Relaxed structures from a DFT study of O on N's site at the threading mixed (a+c) dislocation in AlN (P63mc)

They can include metastable forms and reference structures, such as a clean host or a free molecule. Learned potentials proposed many of the starting structures, and made any amorphous part.

The defect in the dipole's cell (Al336N335O, charge +1), relaxed in r2SCAN:
672
Lattice="18.421 -18.8895 1.8583 18.7425 18.8895 -2.6399 0 0 9.9566" pbc="T T T"
N 22.89 11.658 -1.551
N 16.701 11.751 -1.481
Al 27.494 7.239 -1.396
N 19.825 11.702 -1.435
N 15.284 14.521 -1.382
Al 25.939 9.856 -1.266
N 18.453 14.426 -1.263
N 21.546 14.379 -1.292
Al 24.434 7.215 -1.07
Al 13.5 9.946 -1.149
Al 26.077 4.592 -1.026
Al 15.112 7.206 -0.999
Al 22.872 9.876 -1.001
Al 24.458 12.522 -1.024
N 20.372 17.1 -0.991
N 17.283 17.163 -0.989
Al 18.259 7.217 -0.884
Al 21.366 7.206 -0.907
Al 16.653 9.926 -0.946
Al 19.783 9.899 -0.896
Al 15.135 12.665 -0.945
Al 27.877 2.026 -0.772
Al 16.836 4.515 -0.795
Al 19.959 4.52 -0.764
Al 23.039 4.524 -0.832
Al 18.294 12.605 -0.806
Al 21.4 12.573 -0.831
Al 34.479 0.979 -0.666
Al 31.384 1.266 -0.742
Al 24.84 1.853 -0.658
Al 18.681 1.818 -0.573
Al 21.766 1.82 -0.592
Al 16.942 15.339 -0.62
Al 20.058 15.285 -0.591
Al 29.57 -0.486 -0.53
Al 23.589 -0.88 -0.37
Al 26.658 -0.806 -0.378
N 31.849 4.652 -0.288
Al 18.89 18.01 -0.291
Al 25.46 -3.567 -0.096
Al 9.437 0.452 -0.078
Al 33.422 3.702 -0.101
N 30.396 -4.274 -0.011
Al 6.545 0.776 0.047
N 7.094 4.416 -0.018
Al 28.65 -3.466 0.123
Al 3.486 0.865 0.051
Al 27.194 -6.246 0.196
Al 13.18 -3.685 0.236
O 29.09 4.629 0.335
N 8.839 7.104 0.306
Al 5.428 3.536 0.383
N 10.376 4.271 0.481
N 27.47 7.217 0.485
N 10.412 9.924 0.465
Al 30.361 -6.126 0.554
N 8.717 -4.67 0.632
Al 8.619 3.434 0.599
N 25.908 9.867 0.62
Al 11.77 -6.375 0.713
Al 7.198 6.208 0.701
N 11.969 7.12 0.657
N 7.172 -7.28 0.792
Al 30.655 3.66 0.755
N 24.428 7.207 0.818
N 13.523 9.951 0.768
N 32.612 -1.563 0.882
N 26.101 4.564 0.859
Al 29.054 6.412 0.917
N 15.129 7.195 0.914
N 22.854 9.886 0.891
N 24.413 12.553 0.864
Al 10.262 -9.021 0.985
Al 10.272 -3.877 1.001
N 13.681 4.411 0.966
Al 10.366 6.125 1.045
N 18.272 7.21 1.019
N 21.371 7.201 0.989
Al 27.482 8.997 1.048
N 16.663 9.93 0.961
N 19.779 9.907 1.003
N 15.153 12.682 0.965
Al 32.209 -3.405 1.078
N 27.946 1.979 1.115
N 16.859 4.495 1.113
N 19.982 4.506 1.137
N 23.062 4.51 1.062
N 18.283 12.624 1.097
N 21.37 12.596 1.065
Al 8.745 -6.416 1.204
N 5.814 -4.578 1.16
N 34.463 1.043 1.244
N 31.344 1.543 1.155
N 24.88 1.833 1.242
Al 11.941 8.975 1.2
N 29.552 -0.51 1.345
N 12.502 1.608 1.328
N 15.609 1.76 1.317
N 18.707 1.8 1.33
N 21.798 1.804 1.309
Al 25.991 6.353 1.334
N 20.008 15.32 1.31
N 16.902 15.363 1.284
Al 13.559 6.258 1.42
Al 24.409 8.986 1.377
Al 13.52 11.786 1.362
N 7.786 -1.971 1.492
N 20.532 -0.908 1.541
N 23.616 -0.896 1.53
N 26.677 -0.828 1.517
Al 12.164 3.437 1.542
Al 27.601 3.719 1.475
Al 15.077 9.024 1.46
Al 22.907 11.653 1.537
N 4.713 -1.838 1.594
N 11.314 -1.339 1.629
N 14.352 -1 1.637
N 17.444 -0.921 1.574
Al 34.251 -0.796 1.588
Al 16.716 6.315 1.599
Al 19.84 6.313 1.638
Al 22.93 6.31 1.554
Al 18.22 9.016 1.581
Al 21.33 8.992 1.554
Al 16.689 11.731 1.588
Al 19.824 11.69 1.644
N 18.843 18.051 1.607
N 22.319 -14.388 1.706
N 19.2 -14.34 1.721
Al 7.378 -3.752 1.723
N 22.354 -3.617 1.744
Al 31.31 -0.506 1.726
Al 15.325 3.581 1.72
Al 24.622 3.64 1.661
Al 15.258 14.463 1.679
N 19.251 -3.616 1.761
N 25.488 -3.588 1.812
N 9.411 0.484 1.785
Al 18.454 3.613 1.78
Al 21.554 3.613 1.761
N 33.367 3.801 1.775
Al 18.434 14.395 1.81
Al 21.534 14.356 1.791
Al 18.828 -17.982 1.93
N 16.146 -14.27 1.877
N 20.933 -11.686 1.872
N 24.082 -11.734 1.932
N 22.554 -9.018 1.939
N 20.946 -6.316 1.882
N 24.073 -6.318 1.924
N 16.178 -3.638 1.868
N 6.552 0.815 1.937
N 3.5 0.895 1.95
Al 26.465 0.994 1.894
Al 29.535 1.351 1.925
N 17.836 -11.645 1.972
N 19.434 -8.991 1.962
N 17.847 -6.311 1.966
Al 4.384 -3.646 1.971
N 28.672 -3.465 2.019
Al 14.129 0.831 2.011
Al 17.2 0.896 1.995
Al 20.285 0.906 1.982
Al 23.373 0.92 1.951
Al 33.029 2.023 2.022
N 16.344 -8.984 2.135
N 25.7 -9.023 2.063
N 27.224 -6.255 2.106
N 13.154 -3.765 2.103
Al 17.274 17.119 2.087
Al 20.352 17.071 2.086
Al 20.729 -15.298 2.206
N 14.781 -6.347 2.189
Al 19.022 -1.804 2.215
Al 22.108 -1.8 2.193
Al 25.199 -1.762 2.207
Al 28.292 -1.631 2.204
Al 11.172 0.52 2.173
Al 17.661 -15.26 2.285
N 14.764 -11.62 2.253
Al 15.949 -1.827 2.286
Al 9.477 -1.478 2.326
Al 6.334 -1.02 2.271
Al 3.23 -0.927 2.323
N 5.448 3.571 2.29
Al 19.377 -12.581 2.448
Al 22.476 -12.617 2.423
Al 20.822 -4.507 2.384
Al 23.943 -4.497 2.41
Al 12.897 -1.973 2.395
Al 20.988 -9.902 2.514
N 13.27 -8.984 2.455
Al 19.411 -7.199 2.529
Al 22.513 -7.21 2.501
N 30.41 -6.125 2.477
Al 17.745 -4.507 2.458
N 8.631 3.436 2.488
N 30.365 3.772 2.498
Al 16.324 -12.535 2.642
Al 17.906 -9.878 2.621
Al 24.11 -9.929 2.559
Al 25.654 -7.193 2.608
N 11.719 -6.353 2.592
Al 27.122 -4.411 2.559
Al 8.187 1.593 2.644
Al 5.104 1.741 2.648
Al 2.019 1.8 2.648
N 7.226 6.227 2.61
N 11.736 -11.621 2.686
Al 16.349 -7.204 2.697
Al 14.721 -4.554 2.656
Al 27.251 -9.944 2.755
N 10.146 -3.673 2.773
Al 31.936 4.631 2.818
N 28.958 6.345 2.776
Al 14.846 -9.861 2.886
N 10.214 -9.01 2.866
Al 28.804 -7.116 2.87
N 27.429 8.97 2.933
Al 13.301 -7.214 3.015
N 32.164 -3.414 2.96
Al 7.099 4.376 3.045
N 10.421 6.127 2.967
Al 13.307 -12.508 3.057
N 8.691 -6.373 3.083
Al 11.705 -4.561 3.105
Al 30.435 -4.296 3.075
N 11.976 8.965 3.117
N 25.935 6.311 3.218
Al 11.799 -9.86 3.277
N 27.523 3.676 3.31
N 13.586 6.244 3.331
N 24.373 8.967 3.265
N 13.545 11.796 3.279
N 12.145 3.448 3.434
N 22.892 6.282 3.448
Al 8.81 7.09 3.366
N 15.095 9.023 3.371
N 22.89 11.657 3.427
Al 10.266 -7.254 3.454
N 34.216 -0.761 3.477
Al 29.09 4.628 3.507
N 16.712 6.301 3.505
N 19.817 6.296 3.539
N 18.219 9.015 3.484
N 21.313 8.984 3.451
Al 10.384 9.914 3.527
N 16.702 11.749 3.497
N 19.826 11.701 3.543
N 7.28 -3.672 3.589
N 31.3 -0.496 3.587
N 15.303 3.56 3.627
N 24.558 3.597 3.552
Al 10.424 4.299 3.567
Al 27.489 7.237 3.593
N 15.287 14.515 3.595
Al 8.834 -4.631 3.748
N 18.422 3.588 3.684
N 21.508 3.581 3.66
Al 11.951 7.128 3.717
Al 25.938 9.855 3.713
N 18.454 14.424 3.715
N 21.546 14.378 3.686
N 18.835 -17.947 3.832
N 26.43 0.955 3.795
N 29.521 1.331 3.808
Al 13.5 9.945 3.829
Al 7.221 -7.264 3.888
N 4.318 -3.604 3.863
Al 32.626 -1.647 3.948
N 14.103 0.796 3.907
N 17.166 0.862 3.894
N 20.244 0.872 3.883
N 23.33 0.881 3.852
N 33.011 2.054 3.896
Al 24.431 7.214 3.91
N 11.153 0.55 4.049
Al 13.658 4.452 4.027
Al 26.057 4.587 3.975
Al 15.112 7.205 3.98
Al 16.653 9.925 4.032
Al 22.872 9.876 3.978
Al 24.458 12.521 3.954
Al 15.135 12.663 4.033
N 20.373 17.099 3.988
N 17.285 17.157 3.99
N 20.74 -15.271 4.108
N 18.983 -1.837 4.114
N 22.072 -1.833 4.095
N 25.17 -1.799 4.109
N 28.258 -1.682 4.096
Al 23.032 4.523 4.149
Al 18.258 7.217 4.094
Al 21.364 7.206 4.071
Al 19.783 9.899 4.082
Al 21.4 12.572 4.147
N 17.654 -15.225 4.18
N 15.909 -1.866 4.182
N 9.422 -1.382 4.228
N 6.276 -0.968 4.173
N 3.175 -0.882 4.223
Al 27.879 2.029 4.244
Al 16.836 4.515 4.183
Al 19.957 4.52 4.214
Al 18.295 12.604 4.172
N 19.372 -12.561 4.345
N 22.487 -12.594 4.325
Al 5.829 -4.601 4.256
N 20.793 -4.528 4.285
N 23.929 -4.517 4.318
N 12.879 -2.027 4.274
Al 34.48 0.982 4.314
Al 31.394 1.26 4.3
Al 24.841 1.852 4.321
N 20.982 -9.894 4.414
N 19.386 -7.207 4.425
N 22.505 -7.217 4.405
N 17.704 -4.535 4.352
Al 29.574 -0.49 4.45
Al 12.502 1.673 4.398
Al 15.591 1.79 4.391
Al 18.681 1.818 4.405
Al 21.767 1.819 4.386
Al 16.942 15.336 4.358
Al 20.058 15.285 4.388
N 16.301 -12.509 4.528
N 17.883 -9.871 4.513
N 24.121 -9.922 4.467
N 25.665 -7.204 4.522
N 14.66 -4.591 4.541
N 27.124 -4.441 4.476
N 8.135 1.654 4.535
N 1.973 1.842 4.547
N 5.061 1.787 4.547
Al 17.357 -17.036 4.56
N 16.306 -7.217 4.586
Al 7.735 -2.046 4.59
Al 20.507 -0.892 4.618
Al 23.59 -0.881 4.609
Al 26.661 -0.807 4.603
N 27.279 -9.952 4.672
Al 4.686 -1.871 4.672
Al 11.286 -1.216 4.723
Al 14.339 -0.956 4.712
Al 17.425 -0.897 4.651
N 31.861 4.668 4.682
Al 18.89 18.009 4.687
Al 19.241 -14.372 4.802
Al 22.342 -14.417 4.78
N 14.805 -9.862 4.771
N 28.838 -7.13 4.789
Al 19.236 -3.598 4.839
Al 22.331 -3.601 4.817
N 13.254 -12.49 4.931
Al 20.95 -11.699 4.95
N 13.242 -7.242 4.9
Al 25.461 -3.567 4.882
Al 9.437 0.452 4.9
Al 33.416 3.711 4.873
Al 16.207 -14.303 4.974
Al 24.078 -11.747 5
Al 19.447 -8.988 5.043
Al 22.549 -9.016 5.013
Al 17.854 -6.296 5.049
Al 20.938 -6.304 4.96
Al 24.054 -6.306 4.997
N 11.621 -4.64 4.974
N 30.396 -4.275 4.968
Al 16.177 -3.61 4.953
Al 6.545 0.775 5.025
Al 3.486 0.865 5.029
N 7.094 4.415 4.961
Al 17.875 -11.657 5.059
Al 25.68 -9.025 5.13
Al 28.653 -3.466 5.105
N 11.742 -9.885 5.157
Al 16.376 -8.976 5.224
Al 27.195 -6.245 5.174
Al 13.18 -3.686 5.214
Al 14.832 -11.624 5.349
N 10.206 -7.286 5.334
Al 14.803 -6.323 5.283
N 8.839 7.104 5.284
Al 5.429 3.536 5.361
N 29 4.63 5.362
N 10.412 9.924 5.443
Al 30.361 -6.127 5.533
N 10.376 4.271 5.459
N 27.452 7.24 5.474
Al 13.316 -8.986 5.551
N 8.716 -4.671 5.61
Al 8.62 3.434 5.577
N 11.969 7.12 5.635
N 25.902 9.875 5.599
Al 11.769 -6.376 5.691
Al 30.575 3.834 5.739
Al 7.198 6.208 5.679
N 13.523 9.951 5.747
Al 11.794 -11.623 5.786
N 7.173 -7.282 5.769
N 24.418 7.21 5.796
N 24.411 12.556 5.842
N 32.613 -1.576 5.855
N 13.681 4.411 5.944
N 26.06 4.558 5.854
Al 29.031 6.398 5.898
N 15.128 7.195 5.893
N 16.663 9.93 5.94
N 22.851 9.888 5.87
N 15.153 12.681 5.944
Al 10.258 -9.021 5.964
Al 10.272 -3.878 5.978
N 23.048 4.508 6.043
Al 10.366 6.125 6.023
N 18.27 7.211 5.998
N 21.367 7.201 5.967
Al 27.476 9.008 6.03
N 19.778 9.907 5.982
N 21.369 12.597 6.043
N 5.815 -4.579 6.138
Al 32.212 -3.409 6.054
N 27.921 1.962 6.125
N 16.858 4.495 6.091
N 19.978 4.506 6.115
N 18.282 12.624 6.075
Al 8.744 -6.417 6.182
N 34.483 1.035 6.218
N 31.4 1.412 6.191
N 24.869 1.826 6.22
Al 11.941 8.975 6.179
N 29.55 -0.533 6.321
N 12.502 1.608 6.307
N 15.609 1.76 6.295
N 18.706 1.8 6.308
N 21.793 1.803 6.287
Al 25.981 6.353 6.309
Al 13.52 11.786 6.34
N 20.008 15.32 6.288
N 16.902 15.362 6.263
Al 27.626 3.751 6.411
Al 13.558 6.258 6.399
Al 15.077 9.024 6.438
Al 24.407 8.988 6.355
N 17.313 -16.996 6.456
N 7.787 -1.972 6.47
N 20.531 -0.909 6.519
N 23.613 -0.9 6.509
N 26.671 -0.838 6.498
Al 12.164 3.437 6.52
Al 22.926 6.309 6.533
Al 21.329 8.993 6.533
Al 22.906 11.654 6.515
N 4.714 -1.838 6.573
N 11.314 -1.338 6.608
N 14.352 -1 6.615
N 17.443 -0.921 6.552
Al 34.25 -0.801 6.56
Al 24.609 3.633 6.639
Al 16.715 6.315 6.578
Al 19.838 6.313 6.617
Al 18.219 9.016 6.559
Al 16.689 11.731 6.567
Al 19.823 11.69 6.622
N 18.841 18.051 6.585
N 22.319 -14.388 6.684
N 19.202 -14.34 6.698
Al 7.378 -3.753 6.701
N 19.251 -3.616 6.739
N 22.353 -3.619 6.722
Al 31.312 -0.512 6.713
Al 15.324 3.581 6.698
Al 21.547 3.612 6.741
N 33.392 3.787 6.744
Al 15.258 14.462 6.657
N 20.933 -11.686 6.85
N 16.178 -3.638 6.846
N 25.486 -3.592 6.79
N 9.411 0.483 6.764
Al 18.451 3.613 6.759
Al 18.434 14.395 6.788
Al 21.533 14.357 6.769
Al 18.829 -17.982 6.908
N 16.15 -14.269 6.857
N 24.082 -11.734 6.91
N 19.434 -8.991 6.94
N 22.554 -9.018 6.917
N 17.847 -6.31 6.944
N 20.946 -6.317 6.861
N 24.072 -6.32 6.903
Al 4.384 -3.647 6.949
N 6.553 0.815 6.915
N 3.502 0.894 6.928
Al 23.368 0.915 6.929
Al 26.457 0.986 6.87
Al 29.549 1.349 6.879
N 17.836 -11.645 6.95
N 25.7 -9.024 7.041
N 28.671 -3.47 7.002
Al 14.129 0.831 6.989
Al 17.199 0.896 6.973
Al 20.282 0.904 6.961
Al 33.042 2.008 6.99
N 16.345 -8.982 7.114
N 27.223 -6.257 7.084
N 13.154 -3.764 7.082
Al 17.272 17.119 7.063
Al 20.351 17.071 7.063
Al 20.729 -15.298 7.184
N 14.768 -11.612 7.233
N 14.781 -6.346 7.167
Al 19.021 -1.804 7.193
Al 22.106 -1.803 7.172
Al 25.196 -1.768 7.186
Al 28.29 -1.635 7.185
Al 6.334 -1.02 7.249
Al 11.171 0.52 7.151
Al 17.663 -15.26 7.264
Al 15.949 -1.827 7.264
Al 9.478 -1.48 7.305
Al 3.231 -0.927 7.301
N 5.45 3.571 7.268
Al 19.377 -12.581 7.426
Al 22.476 -12.617 7.401
N 13.269 -8.98 7.434
Al 17.745 -4.507 7.436
Al 20.821 -4.508 7.363
Al 23.941 -4.499 7.389
Al 12.897 -1.972 7.373
Al 20.988 -9.902 7.492
Al 24.11 -9.929 7.537
Al 19.411 -7.199 7.507
Al 22.513 -7.211 7.479
N 30.41 -6.126 7.455
Al 27.12 -4.414 7.538
N 8.632 3.436 7.467
N 30.45 3.694 7.515
Al 16.324 -12.534 7.62
Al 17.906 -9.878 7.599
Al 25.653 -7.195 7.587
N 11.718 -6.35 7.57
Al 14.721 -4.553 7.634
Al 8.187 1.593 7.622
Al 5.104 1.741 7.626
Al 2.021 1.8 7.626
N 7.226 6.227 7.589
N 11.726 -11.607 7.661
Al 27.251 -9.944 7.734
Al 16.349 -7.203 7.675
N 10.145 -3.67 7.75
N 10.209 -9.003 7.844
Al 28.804 -7.117 7.848
Al 31.988 4.609 7.799
N 28.978 6.355 7.788
Al 14.846 -9.856 7.864
N 32.165 -3.417 7.939
N 10.422 6.127 7.946
N 27.431 8.976 7.914
Al 13.301 -12.49 8.026
Al 13.3 -7.211 7.993
Al 7.099 4.375 8.023
N 8.69 -6.369 8.062
Al 11.705 -4.559 8.083
Al 30.434 -4.296 8.052
N 11.976 8.965 8.096
N 25.938 6.318 8.194
N 24.373 8.968 8.244
Al 11.794 -9.855 8.254
N 27.576 3.707 8.302
N 13.587 6.244 8.309
Al 8.811 7.09 8.345
N 15.095 9.023 8.349
N 13.545 11.797 8.257
Al 10.265 -7.249 8.433
N 12.145 3.448 8.413
Al 29.153 4.621 8.415
N 22.894 6.283 8.428
N 21.313 8.985 8.429
N 34.211 -0.764 8.452
N 24.571 3.598 8.534
Al 10.424 4.298 8.545
N 16.713 6.302 8.483
N 19.818 6.296 8.517
N 18.219 9.015 8.463
Al 10.384 9.914 8.505
N 7.279 -3.67 8.568
N 31.289 -0.515 8.583
N 15.304 3.561 8.605
N 21.512 3.582 8.64
Al 8.834 -4.628 8.727
N 18.423 3.588 8.663
Al 11.951 7.128 8.695
N 18.841 -17.949 8.81
N 4.317 -3.603 8.841
N 23.329 0.882 8.831
N 26.423 0.956 8.772
N 29.512 1.322 8.765
Al 7.219 -7.259 8.867
Al 32.625 -1.652 8.928
N 14.103 0.796 8.885
N 17.166 0.862 8.873
N 20.244 0.873 8.862
N 33.021 2.051 8.868
N 11.153 0.55 9.027
Al 13.658 4.453 9.005
N 20.744 -15.271 9.086
N 18.983 -1.837 9.093
N 22.072 -1.833 9.073
N 25.169 -1.8 9.089
N 28.256 -1.683 9.081
N 17.666 -15.228 9.159
Al 5.828 -4.599 9.235
N 15.909 -1.866 9.161
N 9.422 -1.382 9.207
N 6.276 -0.968 9.152
N 3.174 -0.881 9.201
N 19.374 -12.562 9.323
N 22.488 -12.594 9.304
N 17.704 -4.535 9.33
N 20.793 -4.528 9.263
N 23.928 -4.518 9.296
N 12.879 -2.027 9.252
N 20.982 -9.894 9.392
N 24.121 -9.922 9.445
N 19.386 -7.207 9.404
N 22.505 -7.217 9.383
Al 12.503 1.673 9.377
Al 15.591 1.79 9.369
Al 17.363 -17.039 9.537
N 16.306 -12.513 9.506
N 17.883 -9.871 9.492
N 25.665 -7.204 9.5
N 14.66 -4.59 9.519
N 27.122 -4.443 9.455
N 8.135 1.655 9.513
N 1.972 1.842 9.526
N 5.061 1.788 9.526
N 16.306 -7.217 9.564
Al 7.734 -2.045 9.568
Al 4.685 -1.87 9.65
Al 17.425 -0.897 9.629
Al 20.507 -0.891 9.596
N 27.279 -9.952 9.65
Al 11.286 -1.216 9.702
Al 14.339 -0.956 9.69
Al 19.246 -14.372 9.781
Al 22.344 -14.417 9.758
N 14.806 -9.864 9.75
N 28.838 -7.13 9.767
Al 19.236 -3.598 9.818
Al 22.331 -3.601 9.796
Al 16.22 -14.309 9.947
N 13.259 -12.506 9.905
Al 20.951 -11.698 9.928
N 13.243 -7.24 9.878
Al 20.938 -6.304 9.938
Al 16.177 -3.61 9.931
Al 17.878 -11.657 10.037
Al 24.078 -11.747 9.979
Al 19.447 -8.988 10.022
Al 22.549 -9.016 9.992
Al 17.854 -6.296 10.028
Al 24.054 -6.306 9.975
N 11.621 -4.639 9.953
N 11.747 -9.884 10.137
Al 25.68 -9.025 10.108
Al 16.377 -8.977 10.203
Al 14.835 -11.629 10.324
N 10.207 -7.285 10.313
Al 14.804 -6.322 10.262
Al 13.319 -8.985 10.528
Al 11.81 -11.621 10.761
N 17.313 -16.998 11.436
